Relaxed structures from a DFT study of BHOC(CF3)(CHC(CF3)(O)) adsorbed on Cu(111)

They can include metastable forms and reference structures, such as a clean host or a free molecule. Learned potentials proposed many of the starting structures, and made any amorphous part.

A slab (BC5Cu100F6H2O2), relaxed in rev-vdW-DF2 with the first 50 atoms held:
116
Lattice="12.7551 0 0 -6.3776 11.0463 0 0 0 25" pbc="T T F"
Cu 1.275 0.736 6
Cu 3.826 0.736 6
Cu 6.378 0.736 6
Cu 8.929 0.736 6
Cu 11.48 0.736 6
Cu 0 2.946 6
Cu 2.551 2.946 6
Cu 5.102 2.946 6
Cu 7.653 2.946 6
Cu 10.204 2.946 6
Cu -1.276 5.155 6
Cu 1.275 5.155 6
Cu 3.826 5.155 6
Cu 6.378 5.155 6
Cu 8.929 5.155 6
Cu -2.551 7.364 6
Cu 0 7.364 6
Cu 2.551 7.364 6
Cu 5.102 7.364 6
Cu 7.653 7.364 6
Cu -3.827 9.573 6
Cu -1.276 9.573 6
Cu 1.275 9.573 6
Cu 3.826 9.573 6
Cu 6.378 9.573 6
Cu 0 0 8.083
Cu 2.551 0 8.083
Cu 5.102 0 8.083
Cu 7.653 0 8.083
Cu 10.204 0 8.083
Cu -1.276 2.209 8.083
Cu 1.276 2.209 8.083
Cu 3.826 2.209 8.083
Cu 6.378 2.209 8.083
Cu 8.929 2.209 8.083
Cu -2.551 4.418 8.083
Cu 0 4.418 8.083
Cu 2.551 4.418 8.083
Cu 5.102 4.418 8.083
Cu 7.653 4.418 8.083
Cu -3.827 6.628 8.083
Cu -1.276 6.628 8.083
Cu 1.275 6.628 8.083
Cu 3.826 6.628 8.083
Cu 6.378 6.628 8.083
Cu -5.102 8.837 8.083
Cu -2.551 8.837 8.083
Cu 0 8.837 8.083
Cu 2.551 8.837 8.083
Cu 5.102 8.837 8.083
Cu -0.012 1.472 10.14
Cu 2.544 1.474 10.148
Cu 5.097 1.476 10.144
Cu 7.654 1.48 10.142
Cu 10.199 1.475 10.137
Cu 1.268 3.681 10.143
Cu 3.82 3.685 10.148
Cu 6.375 3.687 10.145
Cu 2.542 5.897 10.141
Cu 5.102 5.899 10.146
Cu -3.812 8.103 10.141
Cu 3.815 8.11 10.139
Cu 6.367 8.105 10.129
Cu 0.004 10.318 10.134
Cu 2.549 10.312 10.138
Cu 5.095 10.31 10.143
Cu -1.283 3.699 10.167
Cu 8.926 3.712 10.178
Cu -2.556 5.887 10.221
Cu -0.03 5.896 10.194
Cu 7.661 5.89 10.158
Cu -1.272 8.102 10.156
Cu 1.252 8.095 10.171
Cu -5.102 10.3 10.171
Cu -2.577 10.308 10.169
Cu 1.264 0.738 12.205
Cu 8.921 0.736 12.205
Cu 11.469 0.732 12.209
Cu 3.808 0.759 12.21
Cu 6.375 0.766 12.205
Cu 0.017 2.912 12.203
Cu 2.553 2.946 12.211
Cu 7.629 2.936 12.195
Cu 10.185 2.897 12.186
Cu 5.086 2.951 12.204
Cu 1.298 5.133 12.178
Cu 3.822 5.161 12.2
Cu 6.347 5.162 12.194
Cu 2.561 7.374 12.193
Cu 5.088 7.377 12.197
Cu 7.62 7.413 12.169
Cu -2.561 7.468 12.223
Cu 1.281 9.608 12.199
Cu 3.808 9.581 12.212
Cu 6.328 9.586 12.213
Cu -1.255 9.667 12.168
Cu -1.273 5.051 12.311
Cu 8.866 5.159 12.341
Cu 0.026 7.412 12.258
Cu -3.857 9.589 12.335
B -3.964 8.039 13.835
O -1.175 7.158 13.93
C 9.006 5.622 14.353
C -1.221 5.928 14.421
H -3.931 9.156 14.358
C -2.375 5.146 14.531
O -3.912 7 14.711
F 1.161 5.952 14.803
F 8.121 3.51 15.03
H -2.252 4.15 14.962
F 6.741 5.219 15.016
C 8.03 4.855 15.236
C -0.029 5.507 15.287
F 0.065 4.162 15.429
F -0.163 6.04 16.525
F 8.267 5.061 16.556

A slab (BC5Cu100F6H2O2), relaxed in rev-vdW-DF2 with the first 50 atoms held:
116
Lattice="12.7551 0 0 -6.3776 11.0463 0 0 0 25" pbc="T T F"
Cu 1.275 0.736 6
Cu 3.826 0.736 6
Cu 6.378 0.736 6
Cu 8.929 0.736 6
Cu 11.48 0.736 6
Cu 0 2.946 6
Cu 2.551 2.946 6
Cu 5.102 2.946 6
Cu 7.653 2.946 6
Cu 10.204 2.946 6
Cu -1.276 5.155 6
Cu 1.275 5.155 6
Cu 3.826 5.155 6
Cu 6.378 5.155 6
Cu 8.929 5.155 6
Cu -2.551 7.364 6
Cu 0 7.364 6
Cu 2.551 7.364 6
Cu 5.102 7.364 6
Cu 7.653 7.364 6
Cu -3.827 9.573 6
Cu -1.276 9.573 6
Cu 1.275 9.573 6
Cu 3.826 9.573 6
Cu 6.378 9.573 6
Cu 0 0 8.083
Cu 2.551 0 8.083
Cu 5.102 0 8.083
Cu 7.653 0 8.083
Cu 10.204 0 8.083
Cu -1.276 2.209 8.083
Cu 1.276 2.209 8.083
Cu 3.826 2.209 8.083
Cu 6.378 2.209 8.083
Cu 8.929 2.209 8.083
Cu -2.551 4.418 8.083
Cu 0 4.418 8.083
Cu 2.551 4.418 8.083
Cu 5.102 4.418 8.083
Cu 7.653 4.418 8.083
Cu -3.827 6.628 8.083
Cu -1.276 6.628 8.083
Cu 1.275 6.628 8.083
Cu 3.826 6.628 8.083
Cu 6.378 6.628 8.083
Cu -5.102 8.837 8.083
Cu -2.551 8.837 8.083
Cu 0 8.837 8.083
Cu 2.551 8.837 8.083
Cu 5.102 8.837 8.083
Cu -0.003 1.484 10.138
Cu 10.197 1.471 10.143
Cu -1.278 3.682 10.148
Cu 3.821 3.68 10.145
Cu 6.375 3.683 10.146
Cu 8.928 3.683 10.14
Cu -2.557 5.886 10.133
Cu 0.003 5.882 10.143
Cu 2.537 5.883 10.147
Cu 5.099 5.892 10.142
Cu 7.649 5.892 10.148
Cu -3.835 8.102 10.144
Cu -1.283 8.104 10.142
Cu 3.82 8.104 10.142
Cu 6.374 8.104 10.145
Cu -5.11 10.319 10.143
Cu 5.092 10.316 10.145
Cu 2.558 1.472 10.17
Cu 5.101 1.457 10.177
Cu 7.639 1.468 10.17
Cu 1.268 3.712 10.188
Cu 1.268 8.132 10.151
Cu -2.553 10.323 10.154
Cu 0.013 10.306 10.194
Cu 2.52 10.297 10.197
Cu 1.238 0.746 12.208
Cu 8.959 0.756 12.208
Cu 11.479 0.753 12.199
Cu -0.013 2.956 12.216
Cu 2.532 2.973 12.214
Cu 5.1 2.981 12.192
Cu 7.662 2.977 12.205
Cu 10.201 2.953 12.209
Cu -1.312 5.146 12.197
Cu 3.842 5.157 12.201
Cu 6.378 5.164 12.214
Cu 8.915 5.154 12.207
Cu -2.586 7.335 12.19
Cu -0.025 7.337 12.174
Cu 2.56 7.348 12.17
Cu 5.102 7.36 12.195
Cu 7.635 7.359 12.213
Cu -1.318 9.482 12.167
Cu -3.88 9.556 12.184
Cu 3.848 9.574 12.189
Cu 6.367 9.575 12.205
Cu 3.74 0.778 12.259
Cu 6.465 0.794 12.25
Cu 1.263 5.175 12.373
Cu 1.288 9.552 12.451
O -1.197 10.97 13.584
B 1.262 6.775 13.802
H 1.284 5.596 14.236
C 1.155 9.175 14.489
O 1.252 7.723 14.766
F 3.56 9.272 14.759
C -1.056 10.43 14.816
F 8.783 0.066 15.089
C -0.063 9.627 15.237
C 2.365 9.759 15.225
F -3.392 10.303 15.212
C -2.219 10.792 15.72
F 4.012 1.093 15.8
H -0.14 9.253 16.262
F 2.366 9.497 16.555
F -2.094 10.314 16.971

A slab (BC5Cu100F6H2O2), relaxed in rev-vdW-DF2 with the first 50 atoms held:
116
Lattice="12.7551 0 0 -6.3776 11.0463 0 0 0 25" pbc="T T F"
Cu 1.275 0.736 6
Cu 3.826 0.736 6
Cu 6.378 0.736 6
Cu 8.929 0.736 6
Cu 11.48 0.736 6
Cu 0 2.946 6
Cu 2.551 2.946 6
Cu 5.102 2.946 6
Cu 7.653 2.946 6
Cu 10.204 2.946 6
Cu -1.276 5.155 6
Cu 1.275 5.155 6
Cu 3.826 5.155 6
Cu 6.378 5.155 6
Cu 8.929 5.155 6
Cu -2.551 7.364 6
Cu 0 7.364 6
Cu 2.551 7.364 6
Cu 5.102 7.364 6
Cu 7.653 7.364 6
Cu -3.827 9.573 6
Cu -1.276 9.573 6
Cu 1.275 9.573 6
Cu 3.826 9.573 6
Cu 6.378 9.573 6
Cu 0 0 8.083
Cu 2.551 0 8.083
Cu 5.102 0 8.083
Cu 7.653 0 8.083
Cu 10.204 0 8.083
Cu -1.276 2.209 8.083
Cu 1.276 2.209 8.083
Cu 3.826 2.209 8.083
Cu 6.378 2.209 8.083
Cu 8.929 2.209 8.083
Cu -2.551 4.418 8.083
Cu 0 4.418 8.083
Cu 2.551 4.418 8.083
Cu 5.102 4.418 8.083
Cu 7.653 4.418 8.083
Cu -3.827 6.628 8.083
Cu -1.276 6.628 8.083
Cu 1.275 6.628 8.083
Cu 3.826 6.628 8.083
Cu 6.378 6.628 8.083
Cu -5.102 8.837 8.083
Cu -2.551 8.837 8.083
Cu 0 8.837 8.083
Cu 2.551 8.837 8.083
Cu 5.102 8.837 8.083
Cu 2.55 1.472 10.135
Cu 5.094 1.474 10.14
Cu 7.643 1.48 10.147
Cu -1.281 3.684 10.143
Cu 1.278 3.686 10.137
Cu 8.922 3.684 10.146
Cu -2.559 5.896 10.146
Cu -0.001 5.897 10.146
Cu 7.64 5.896 10.149
Cu -3.838 8.102 10.15
Cu -1.278 8.104 10.148
Cu -5.1 10.305 10.133
Cu -2.555 10.31 10.145
Cu -0.013 10.311 10.145
Cu 2.53 10.319 10.122
Cu 5.101 10.316 10.11
Cu -0.017 1.46 10.168
Cu 10.212 1.464 10.176
Cu 3.824 3.702 10.162
Cu 6.368 3.693 10.15
Cu 2.562 5.913 10.21
Cu 5.081 5.907 10.207
Cu 1.298 8.094 10.188
Cu 3.817 8.087 10.187
Cu 6.353 8.09 10.158
Cu 3.797 9.666 12.128
Cu 1.294 0.734 12.201
Cu 3.824 0.731 12.208
Cu 6.36 0.74 12.215
Cu 8.884 0.768 12.213
Cu -0.02 2.939 12.188
Cu 2.525 2.906 12.181
Cu 5.116 2.914 12.195
Cu 7.648 2.955 12.213
Cu 10.194 2.956 12.207
Cu 1.224 5.135 12.171
Cu 6.395 5.149 12.21
Cu -1.299 5.162 12.2
Cu 8.928 5.159 12.211
Cu -2.56 7.371 12.212
Cu -0.025 7.375 12.204
Cu 7.661 7.37 12.207
Cu -3.831 9.576 12.205
Cu -1.29 9.576 12.216
Cu 1.246 9.614 12.202
Cu 6.381 9.614 12.169
Cu 11.474 0.742 12.337
Cu 3.842 5.092 12.267
Cu 5.124 7.396 12.328
Cu 2.517 7.444 12.376
B 5.038 10.229 13.785
O 3.187 5.134 14.15
H 11.505 0.307 14.303
C 4.767 7.816 14.307
C 3.322 7.527 14.512
C 2.719 6.262 14.571
O 4.976 9.203 14.671
F 0.633 5.142 14.976
F 5.745 5.729 15.013
H 2.768 8.342 14.984
F 6.992 7.519 15.126
C 5.716 7.062 15.249
C 1.429 6.151 15.409
F 0.687 7.287 15.405
F 5.367 7.225 16.549
F 1.751 5.88 16.695

A slab (BC5Cu100F6H2O2), relaxed in rev-vdW-DF2 with the first 50 atoms held:
116
Lattice="12.7551 0 0 -6.3776 11.0463 0 0 0 25" pbc="T T F"
Cu 1.275 0.736 6
Cu 3.826 0.736 6
Cu 6.378 0.736 6
Cu 8.929 0.736 6
Cu 11.48 0.736 6
Cu 0 2.946 6
Cu 2.551 2.946 6
Cu 5.102 2.946 6
Cu 7.653 2.946 6
Cu 10.204 2.946 6
Cu -1.276 5.155 6
Cu 1.275 5.155 6
Cu 3.826 5.155 6
Cu 6.378 5.155 6
Cu 8.929 5.155 6
Cu -2.551 7.364 6
Cu 0 7.364 6
Cu 2.551 7.364 6
Cu 5.102 7.364 6
Cu 7.653 7.364 6
Cu -3.827 9.573 6
Cu -1.276 9.573 6
Cu 1.275 9.573 6
Cu 3.826 9.573 6
Cu 6.378 9.573 6
Cu 0 0 8.083
Cu 2.551 0 8.083
Cu 5.102 0 8.083
Cu 7.653 0 8.083
Cu 10.204 0 8.083
Cu -1.276 2.209 8.083
Cu 1.276 2.209 8.083
Cu 3.826 2.209 8.083
Cu 6.378 2.209 8.083
Cu 8.929 2.209 8.083
Cu -2.551 4.418 8.083
Cu 0 4.418 8.083
Cu 2.551 4.418 8.083
Cu 5.102 4.418 8.083
Cu 7.653 4.418 8.083
Cu -3.827 6.628 8.083
Cu -1.276 6.628 8.083
Cu 1.275 6.628 8.083
Cu 3.826 6.628 8.083
Cu 6.378 6.628 8.083
Cu -5.102 8.837 8.083
Cu -2.551 8.837 8.083
Cu 0 8.837 8.083
Cu 2.551 8.837 8.083
Cu 5.102 8.837 8.083
Cu -0.005 1.475 10.137
Cu 2.54 1.472 10.14
Cu 5.095 1.474 10.148
Cu 7.648 1.476 10.144
Cu 10.206 1.48 10.142
Cu 3.819 3.681 10.143
Cu 6.371 3.685 10.148
Cu 8.926 3.687 10.145
Cu 5.093 5.897 10.141
Cu 7.654 5.899 10.146
Cu -3.836 8.105 10.129
Cu -1.26 8.103 10.14
Cu 6.366 8.11 10.139
Cu -5.109 10.31 10.143
Cu 2.555 10.319 10.134
Cu 5.1 10.312 10.138
Cu -1.278 3.712 10.177
Cu 1.268 3.699 10.167
Cu -2.543 5.891 10.158
Cu -0.005 5.887 10.221
Cu 2.521 5.896 10.194
Cu 1.279 8.102 10.156
Cu 3.803 8.095 10.171
Cu -2.551 10.3 10.17
Cu -0.026 10.308 10.169
Cu 1.265 0.732 12.209
Cu 3.816 0.738 12.205
Cu 11.473 0.736 12.205
Cu 6.36 0.759 12.21
Cu 8.926 0.766 12.205
Cu -0.019 2.897 12.186
Cu 2.568 2.912 12.203
Cu 5.104 2.946 12.211
Cu 10.18 2.936 12.195
Cu 7.637 2.951 12.204
Cu 3.85 5.133 12.178
Cu 6.374 5.161 12.2
Cu 8.898 5.163 12.194
Cu -2.583 7.413 12.17
Cu 5.112 7.374 12.193
Cu 7.64 7.377 12.197
Cu -0.009 7.469 12.222
Cu -3.875 9.586 12.213
Cu 3.833 9.609 12.199
Cu 6.36 9.581 12.212
Cu 1.296 9.668 12.167
Cu 1.28 5.051 12.313
Cu -1.337 5.159 12.34
Cu 2.578 7.413 12.257
Cu -1.305 9.589 12.335
B -1.411 8.038 13.835
O 1.381 7.163 13.928
C -1.188 5.62 14.352
C 1.339 5.934 14.423
H -1.38 9.155 14.36
C 0.187 5.148 14.532
O -1.354 6.999 14.711
F 3.72 5.965 14.803
F 10.685 3.507 15.028
H 0.313 4.154 14.966
F 9.302 5.214 15.013
C -2.163 4.851 15.234
C 2.531 5.52 15.289
F 2.628 4.176 15.437
F 2.397 6.058 16.525
F -1.927 5.058 16.554
